Relaxed structures: Cmcm YSi(111) on P63/mmc BN(0001)

2 cells of YSi(111) on 11 of BN(0001), with [11-2] along [5-4-10]; the film is strained by −0.2% and −4.7% in the plane and +1.1% along its normal. The learned potential PET-MAD placed the film on the substrate, for up to three pairs of terminations. DFT then relaxed up to 6 Å on each side of the interface, with the rest of the substrate held and the rest of the film rigid, and the same atoms of each slab alone.

The interface (66 B, 66 N, 20 Si and 20 Y atoms), relaxed in r2SCAN+rVV10:
172
Lattice="-1.2511 6.5011 0 -8.758 -2.1671 0 0 0 46.08" pbc="T T F"
N -7.49 -1.444 7.031
B -8.741 -0.722 7.031
B -6.239 -0.722 7.031
B -3.737 -0.722 7.031
N -8.742 0.723 7.031
N -6.239 0.723 7.031
N -3.737 0.723 7.031
N -1.235 0.723 7.031
B -7.49 1.445 7.031
B -4.988 1.445 7.031
B -2.486 1.445 7.031
N -7.49 2.89 7.031
N -4.988 2.89 7.031
N -2.486 2.89 7.031
B -8.741 3.612 7.031
B -6.239 3.612 7.031
B -3.737 3.612 7.031
B -1.234 3.612 7.031
N -6.239 5.057 7.031
N -3.737 5.057 7.031
N -1.235 5.057 7.031
B -2.486 5.779 7.031
B -7.516 -1.454 10.354
N -8.768 -0.731 10.354
N -6.265 -0.731 10.354
N -3.763 -0.732 10.354
B -8.768 0.713 10.354
B -6.265 0.713 10.354
B -3.763 0.713 10.354
B -1.261 0.713 10.354
N -7.517 1.436 10.354
N -5.014 1.436 10.354
N -2.512 1.436 10.354
B -7.516 2.88 10.354
B -5.014 2.88 10.354
B -2.512 2.88 10.354
N -8.768 3.603 10.354
N -6.266 3.603 10.354
N -3.763 3.603 10.354
N -1.261 3.603 10.354
B -6.265 5.047 10.354
B -3.763 5.047 10.354
B -1.261 5.047 10.354
N -2.512 5.77 10.354
N -7.507 -1.445 13.723
B -8.758 -0.722 13.723
B -6.256 -0.722 13.723
B -3.753 -0.722 13.723
N -8.758 0.722 13.723
N -6.256 0.722 13.723
N -3.753 0.722 13.723
N -1.251 0.722 13.723
B -7.507 1.445 13.723
B -5.005 1.445 13.723
B -2.502 1.445 13.723
N -7.507 2.889 13.723
N -5.005 2.889 13.723
N -2.502 2.889 13.723
B -8.758 3.612 13.723
B -6.256 3.612 13.723
B -3.753 3.612 13.723
B -1.251 3.612 13.723
N -6.256 5.056 13.723
N -3.753 5.056 13.723
N -1.251 5.056 13.723
B -2.502 5.779 13.723
B -7.507 -1.445 16.958
N -8.758 -0.722 16.958
N -6.256 -0.722 16.958
N -3.753 -0.722 16.958
B -8.758 0.722 16.958
B -6.256 0.722 16.958
B -3.753 0.722 16.958
B -1.251 0.722 16.958
N -7.507 1.445 16.958
N -5.005 1.445 16.958
N -2.502 1.445 16.958
B -7.507 2.889 16.958
B -5.005 2.889 16.958
B -2.502 2.889 16.958
N -8.758 3.612 16.958
N -6.256 3.612 16.958
N -3.753 3.612 16.958
N -1.251 3.612 16.958
B -6.256 5.056 16.958
B -3.753 5.056 16.958
B -1.251 5.056 16.958
N -2.502 5.779 16.958
N -7.509 -1.441 20.265
B -8.761 -0.719 20.267
B -6.258 -0.719 20.261
B -3.756 -0.719 20.261
N -8.761 0.726 20.269
N -6.258 0.726 20.262
N -3.756 0.726 20.26
N -1.254 0.726 20.266
B -7.51 1.449 20.264
B -5.007 1.448 20.26
B -2.505 1.448 20.267
N -7.51 2.893 20.259
N -5.007 2.893 20.259
N -2.505 2.893 20.267
B -8.76 3.615 20.265
B -6.259 3.615 20.261
B -3.756 3.615 20.263
B -1.254 3.615 20.265
N -6.258 5.06 20.262
N -3.756 5.06 20.265
N -1.254 5.06 20.267
B -2.505 5.782 20.267
N -7.516 1.43 23.548
N -5.013 1.431 23.544
N -2.509 1.431 23.495
B -7.516 2.876 23.533
B -5.015 2.875 23.532
N -8.768 3.598 23.502
N -6.263 3.597 23.483
B -6.263 5.035 23.548
B -7.517 -1.464 23.566
N -8.765 -0.738 23.595
N -6.262 -0.737 23.607
N -3.763 -0.738 23.598
B -8.759 0.705 23.619
B -6.266 0.713 23.567
B -3.759 0.712 23.56
B -1.262 0.709 23.573
B -2.515 2.868 23.596
N -3.762 3.596 23.585
B -3.76 5.042 23.602
B -1.257 5.05 23.599
N -2.511 5.764 23.588
N -1.259 3.597 23.71
Si -2.678 1.074 26.898
Si -7.684 3.239 26.894
Y -5.082 -0.68 27.012
Y -1.332 3.649 27.018
Y -8.652 -1.543 27.77
Si -7.295 1.06 27.788
Y -4.897 2.79 27.772
Si -3.542 5.394 27.791
Si -8.986 0.855 29.668
Si -5.233 5.189 29.666
Y -2.58 1.257 29.856
Y -7.585 3.423 29.853
Y -6.089 0.457 30.478
Y -2.336 4.791 30.48
Si -8.441 -1.305 30.666
Si -4.688 3.029 30.668
Si -1.385 0.647 32.46
Si -6.389 2.814 32.46
Y -8.731 1.049 32.635
Y -4.977 5.383 32.635
Y -3.483 2.417 33.282
Y -8.488 4.584 33.282
Si -5.825 0.65 33.459
Si -2.072 4.984 33.459
Si -7.521 0.458 35.229
Si -3.768 4.792 35.229
Y -1.12 0.865 35.404
Y -6.124 3.032 35.404
Y -4.619 0.065 36.045
Y -0.865 4.399 36.045
Si -6.982 -1.692 36.226
Si -3.229 2.642 36.226
Si -8.655 -1.915 38.077
Y -7.291 0.713 38.142
Si -4.901 2.419 38.077
Y -3.538 5.047 38.142
Y -2.089 2.03 38.819
Y -7.094 4.197 38.819
Si -4.486 0.242 39.032
Si -9.491 2.409 39.032

The strained slab of Cmcm YSi(111) alone (20 Si and 20 Y atoms), relaxed in r2SCAN+rVV10:
40
Lattice="-1.2511 6.5011 0 -8.758 -2.1671 0 0 0 25.6" pbc="T T F"
Si -2.678 1.043 6.698
Si -7.683 3.21 6.698
Y -5.087 -0.709 6.912
Y -1.334 3.625 6.913
Y -8.64 -1.566 7.606
Y -4.887 2.768 7.607
Si -7.295 1.047 7.654
Si -3.541 5.381 7.655
Si -8.974 0.837 9.523
Si -5.22 5.171 9.523
Y -2.565 1.241 9.686
Y -7.569 3.408 9.686
Y -6.075 0.444 10.33
Y -2.322 4.779 10.33
Si -8.421 -1.324 10.51
Si -4.668 3.01 10.51
Si -1.363 0.641 12.303
Si -6.368 2.808 12.303
Y -8.71 1.042 12.479
Y -4.956 5.377 12.479
Y -3.462 2.411 13.126
Y -8.467 4.578 13.126
Si -5.804 0.643 13.302
Si -2.051 4.977 13.302
Si -7.5 0.452 15.073
Si -3.747 4.786 15.073
Y -1.098 0.859 15.248
Y -6.103 3.026 15.248
Y -4.598 0.059 15.888
Y -9.602 2.226 15.888
Si -6.961 -1.699 16.069
Si -3.208 2.635 16.069
Si -8.633 -1.922 17.92
Si -4.88 2.413 17.92
Y -7.27 0.706 17.985
Y -3.516 5.041 17.985
Y -2.068 2.023 18.663
Y -7.073 4.19 18.663
Si -4.465 0.236 18.875
Si -9.47 2.403 18.875
